Relaxed surfaces of Sc2BeTe4 (Pnma)

Miller indices refer to the conventional cell with roughly a = 14.4 Å, b = 8.4 Å, c = 6.8 Å. A slab's termination, or an adsorbate's site, needn't be the most stable one. Unless it was free, the lattice is the bulk crystal's, which may come from another functional.

A (201) slab (12 Be, 24 Sc and 48 Te atoms), relaxed in r2SCAN+rVV10 with the first 40 atoms held:
84
Lattice="8.2531 0 0 0 19.5705 0 0 0 30.0783" pbc="T T F"
Te 6.19 6.546 12.332
Te 6.19 16.247 12.422
Te 2.063 6.598 12.528
Te 2.063 16.445 12.462
Sc 0 4.576 12.863
Sc 4.127 4.576 12.863
Sc 6.19 9.415 12.863
Sc 2.063 19.307 12.864
Te 6.19 2.554 13.199
Te 6.19 12.277 13.265
Te 2.063 12.476 13.304
Te 2.063 2.606 13.394
Be 2.063 14.767 14.215
Te 4.199 9.181 14.939
Te 8.18 9.181 14.939
Te 4.199 19.019 14.883
Te 8.18 19.019 14.883
Be 6.19 0.913 14.987
Sc 0 12.073 15.304
Sc 4.127 12.073 15.304
Sc 6.19 16.962 15.251
Sc 2.063 7.184 15.358
Be 2.063 3.663 15.622
Te 0.073 5.128 15.726
Te 4.054 5.128 15.726
Te 0.073 14.966 15.67
Te 4.054 14.966 15.67
Be 6.19 9.38 16.394
Te 6.19 1.97 17.215
Te 6.19 11.671 17.305
Te 2.063 11.869 17.344
Te 2.063 2.022 17.41
Sc 0 0 17.746
Sc 4.127 0 17.746
Sc 6.19 4.839 17.745
Sc 2.063 14.731 17.746
Te 6.19 7.701 18.147
Te 6.19 17.548 18.081
Te 2.063 7.9 18.186
Te 2.063 17.6 18.277
Te 6.19 11.086 7.262
Te 2.063 11.173 7.651
Sc 4.138 9.189 8.203
Sc 8.242 9.189 8.203
Te 6.19 7.197 8.26
Te 6.19 16.53 8.251
Te 2.063 7.204 8.421
Sc 6.19 13.694 8.351
Te 2.063 17.046 8.362
Be 2.063 18.989 9.647
Te 4.169 4.067 10.008
Te 8.211 4.067 10.008
Be 6.19 5.497 10.041
Te 4.134 13.719 10.199
Te 8.246 13.719 10.199
Sc 4.149 16.638 10.314
Sc 8.23 16.638 10.314
Sc 6.19 2.22 10.45
Sc 2.063 11.662 10.403
Be 2.063 8.182 10.63
Te 0.03 19.551 10.77
Te 4.097 19.551 10.77
Te 0.09 9.682 10.971
Te 4.037 9.682 10.971
Be 6.19 13.979 11.563
Be 2.063 10.192 19.053
Be 6.19 15.549 19.339
Te 4.167 4.571 19.891
Te 8.213 4.571 19.891
Sc 6.19 12.592 19.894
Te 4.168 14.508 19.93
Te 8.212 14.508 19.93
Sc 2.063 2.428 20.134
Sc 4.144 7.46 20.212
Sc 8.236 7.46 20.212
Be 2.063 19.01 20.19
Te 4.156 10.439 20.533
Te 8.224 10.439 20.533
Te 0.044 0.538 20.661
Te 4.083 0.538 20.661
Be 6.19 5.129 21.016
Te 6.19 7.106 22.243
Sc 2.063 9.935 22.166
Te 2.063 7.27 22.316
